Relaxed structures: Pb(001) on Al-ended Ta2AlC(0001) (211 MAX structure)

The metal film is strained to fit the substrate, and the learned potential PET-MAD placed it. DFT then relaxed the substrate's upper half and the film's two nearest planes, with the rest of the film rigid.

The interface (24 Al, 24 C, 32 Pb and 48 Ta atoms), relaxed in r2SCAN+rVV10:
128
Lattice="6.1373 5.3151 0 -6.1373 10.6302 0 0 0 33.0018" pbc="T T F"
Ta 0.003 1.773 5.5
Ta -1.532 4.43 5.5
Ta 1.537 4.43 5.5
Ta 4.606 4.43 5.5
Ta -3.066 7.088 5.5
Ta 0.003 7.088 5.5
Ta 3.071 7.088 5.5
Ta -4.6 9.745 5.5
Ta -1.532 9.745 5.5
Ta 1.537 9.745 5.5
Ta -3.066 12.403 5.5
Ta 0.003 12.403 5.5
C 0.002 0.001 6.7
C -1.532 2.658 6.7
C 1.536 2.658 6.7
C -3.067 5.316 6.7
C 0.002 5.316 6.7
C 3.071 5.316 6.7
C -4.601 7.973 6.7
C -1.532 7.973 6.7
C 1.536 7.973 6.7
C -3.067 10.631 6.7
C 0.002 10.631 6.7
C -1.532 13.288 6.7
Ta 0.002 3.544 7.965
Ta 3.071 3.544 7.965
Ta -1.532 6.201 7.965
Ta 1.536 6.201 7.965
Ta 4.605 6.201 7.965
Ta -3.067 8.859 7.965
Ta 0.002 8.859 7.965
Ta 3.071 8.859 7.965
Ta -4.601 11.517 7.965
Ta -1.532 11.516 7.965
Ta 1.536 11.516 7.965
Ta 0.002 14.174 7.965
Al 0 1.772 10.207
Al -1.534 4.429 10.207
Al 1.534 4.429 10.207
Al 4.603 4.429 10.207
Al -3.069 7.087 10.207
Al 0 7.087 10.207
Al 3.069 7.087 10.207
Al -4.603 9.744 10.207
Al -1.534 9.744 10.207
Al 1.534 9.744 10.207
Al -3.069 12.402 10.207
Al 0 12.402 10.207
Ta -0.002 3.542 12.432
Ta 3.067 3.546 12.433
Ta -1.534 6.199 12.427
Ta 1.533 6.199 12.432
Ta 4.599 6.199 12.432
Ta -3.07 8.858 12.424
Ta -0.001 8.859 12.426
Ta 3.067 8.856 12.429
Ta -4.603 11.521 12.426
Ta -1.535 11.519 12.427
Ta 1.532 11.516 12.426
Ta -0.002 14.177 12.427
C 1.534 2.657 13.695
C -0.005 5.308 13.693
C 3.064 5.312 13.7
C 6.134 5.313 13.687
C -1.538 7.968 13.682
C 1.529 7.968 13.691
C 4.593 7.969 13.693
C -3.07 10.632 13.682
C -0.004 10.63 13.687
C 3.066 10.625 13.685
C -1.536 13.288 13.687
C 1.532 13.286 13.686
Ta -0.007 1.767 14.94
Ta -3.073 7.079 14.936
Ta -0.01 7.079 14.943
Ta -4.602 9.744 14.932
Ta -1.54 9.738 14.932
Ta 1.527 9.742 14.939
Ta -3.064 12.398 14.95
Ta -0.003 12.401 14.941
Ta -1.543 4.42 14.953
Ta 1.526 4.424 14.959
Ta 4.603 4.42 14.954
Ta 3.057 7.081 14.958
Al -1.49 6.187 17.149
Al 4.596 6.169 17.129
Al -3.096 8.817 17.136
Al 0.042 8.82 17.128
Al 1.561 11.474 17.137
Al -4.604 11.578 17.119
Al -0.044 3.512 17.163
Al 3.072 3.542 17.153
Al 1.495 6.232 17.184
Al 3.067 8.887 17.165
Al -1.568 11.477 17.165
Al 0.01 14.237 17.15
Pb -1.514 9.442 19.54
Pb -0.04 12.469 19.524
Pb -4.726 10.239 19.575
Pb 0.264 5.043 19.667
Pb -2.964 6.17 19.689
Pb 4.946 7.153 19.742
Pb 1.752 8.213 19.683
Pb 3.188 3.502 20.023
Pb 0.919 2.348 22.199
Pb 2.574 6.003 22.157
Pb 0.976 10.377 22.221
Pb -0.664 15.081 22.246
Pb -2.031 3.968 22.256
Pb -0.553 7.161 22.277
Pb -3.667 8.362 22.278
Pb -2.182 11.665 22.258
Pb 3.224 3.468 24.784
Pb 0.156 4.797 24.784
Pb -2.913 6.126 24.784
Pb 4.759 6.79 24.784
Pb 1.69 8.119 24.784
Pb -1.379 9.448 24.784
Pb -4.447 10.777 24.784
Pb 0.156 12.77 24.784
Pb 0.923 2.472 27.261
Pb -2.146 3.801 27.261
Pb 2.457 5.794 27.261
Pb -0.612 7.122 27.261
Pb -3.68 8.451 27.261
Pb 0.923 10.444 27.261
Pb -2.146 11.773 27.261
Pb -0.612 15.095 27.261

The strained film alone (32 Pb atoms), relaxed in r2SCAN+rVV10:
32
Lattice="6.1373 5.3151 0 -6.1373 10.6302 0 0 0 33.0018" pbc="T T F"
Pb -1.346 9.434 19.741
Pb 3.253 3.499 19.797
Pb 0.173 4.791 19.792
Pb -2.9 6.15 19.761
Pb 4.774 6.793 19.793
Pb 1.713 8.133 19.775
Pb -4.421 10.765 19.825
Pb 0.149 12.732 19.777
Pb 0.928 2.483 22.095
Pb -2.142 3.824 22.103
Pb 2.45 5.814 22.114
Pb -0.623 7.14 22.111
Pb -3.704 8.426 22.128
Pb 0.916 10.433 22.11
Pb -2.179 11.739 22.079
Pb -0.623 15.121 22.118
Pb 3.224 3.468 24.784
Pb 0.156 4.797 24.784
Pb -2.913 6.126 24.784
Pb 4.759 6.79 24.784
Pb 1.69 8.119 24.784
Pb -1.379 9.448 24.784
Pb -4.447 10.777 24.784
Pb 0.156 12.77 24.784
Pb 0.923 2.472 27.261
Pb -2.146 3.801 27.261
Pb 2.457 5.794 27.261
Pb -0.612 7.122 27.261
Pb -3.68 8.451 27.261
Pb 0.923 10.444 27.261
Pb -2.146 11.773 27.261
Pb -0.612 15.095 27.261

The substrate's slab alone (24 Al, 24 C and 48 Ta atoms), relaxed in r2SCAN+rVV10:
96
Lattice="6.1373 5.3151 0 -6.1373 10.6302 0 0 0 33.0018" pbc="T T F"
Ta 0.003 1.773 5.5
Ta -1.532 4.43 5.5
Ta 1.537 4.43 5.5
Ta 4.606 4.43 5.5
Ta -3.066 7.088 5.5
Ta 0.003 7.088 5.5
Ta 3.071 7.088 5.5
Ta -4.6 9.745 5.5
Ta -1.532 9.745 5.5
Ta 1.537 9.745 5.5
Ta -3.066 12.403 5.5
Ta 0.003 12.403 5.5
C 0.002 0.001 6.7
C -1.532 2.658 6.7
C 1.536 2.658 6.7
C -3.067 5.316 6.7
C 0.002 5.316 6.7
C 3.071 5.316 6.7
C -4.601 7.973 6.7
C -1.532 7.973 6.7
C 1.536 7.973 6.7
C -3.067 10.631 6.7
C 0.002 10.631 6.7
C -1.532 13.288 6.7
Ta 0.002 3.544 7.965
Ta 3.071 3.544 7.965
Ta -1.532 6.201 7.965
Ta 1.536 6.201 7.965
Ta 4.605 6.201 7.965
Ta -3.067 8.859 7.965
Ta 0.002 8.859 7.965
Ta 3.071 8.859 7.965
Ta -4.601 11.517 7.965
Ta -1.532 11.516 7.965
Ta 1.536 11.516 7.965
Ta 0.002 14.174 7.965
Al 0 1.772 10.207
Al -1.534 4.429 10.207
Al 1.534 4.429 10.207
Al 4.603 4.429 10.207
Al -3.069 7.087 10.207
Al 0 7.087 10.207
Al 3.069 7.087 10.207
Al -4.603 9.744 10.207
Al -1.534 9.744 10.207
Al 1.534 9.744 10.207
Al -3.069 12.402 10.207
Al 0 12.402 10.207
Ta 0 3.543 12.427
Ta 3.069 3.543 12.427
Ta -1.534 6.201 12.427
Ta 1.534 6.201 12.427
Ta 4.603 6.201 12.427
Ta -3.069 8.858 12.427
Ta 0 8.858 12.427
Ta 3.069 8.858 12.427
Ta -4.603 11.516 12.427
Ta -1.534 11.516 12.427
Ta 1.534 11.516 12.427
Ta 0 14.174 12.427
C 1.531 2.656 13.688
C -0.003 5.314 13.688
C 3.066 5.314 13.688
C 6.134 5.314 13.688
C -1.537 7.971 13.688
C 1.531 7.971 13.688
C 4.6 7.971 13.688
C -3.072 10.629 13.688
C -0.003 10.629 13.688
C 3.066 10.629 13.688
C -1.537 13.286 13.688
C 1.532 13.286 13.688
Ta -0.006 1.768 14.944
Ta -1.54 4.426 14.944
Ta 1.529 4.426 14.944
Ta 4.597 4.426 14.944
Ta -3.074 7.084 14.944
Ta -0.006 7.084 14.944
Ta 3.063 7.084 14.944
Ta -4.609 9.741 14.944
Ta -1.54 9.741 14.944
Ta 1.529 9.741 14.944
Ta -3.074 12.399 14.944
Ta -0.006 12.399 14.944
Al -0.003 3.542 17.164
Al 3.066 3.542 17.164
Al -1.537 6.199 17.164
Al 1.532 6.199 17.164
Al 4.6 6.2 17.164
Al -3.071 8.857 17.164
Al -0.003 8.857 17.164
Al 3.066 8.857 17.164
Al -4.606 11.515 17.164
Al -1.537 11.515 17.164
Al 1.532 11.515 17.164
Al -0.003 14.172 17.164

The strained film alone (32 Pb atoms), relaxed in r2SCAN+rVV10:
32
Lattice="6.1373 5.3151 0 -6.1373 10.6302 0 0 0 33.0018" pbc="T T F"
Pb 2.515 3.579 19.367
Pb -0.554 4.908 19.367
Pb 4.05 6.901 19.367
Pb 0.981 8.23 19.367
Pb -2.088 9.559 19.367
Pb -5.157 10.887 19.367
Pb 2.515 11.552 19.367
Pb -0.554 12.881 19.367
Pb 0.214 2.583 21.68
Pb 4.817 4.576 21.68
Pb 1.748 5.904 21.68
Pb -1.321 7.233 21.68
Pb -4.389 8.562 21.68
Pb 3.282 9.226 21.68
Pb 0.214 10.555 21.68
Pb -2.855 11.884 21.68
Pb 2.517 3.582 24.351
Pb -0.552 4.911 24.351
Pb 4.051 6.904 24.351
Pb 0.982 8.233 24.351
Pb -2.086 9.562 24.351
Pb -5.155 10.89 24.351
Pb 2.517 11.555 24.351
Pb -0.552 12.884 24.351
Pb 0.215 2.586 26.828
Pb 4.818 4.579 26.828
Pb 1.75 5.907 26.828
Pb -1.319 7.236 26.828
Pb -4.388 8.565 26.828
Pb 3.284 9.229 26.828
Pb 0.215 10.558 26.828
Pb -2.853 11.887 26.828
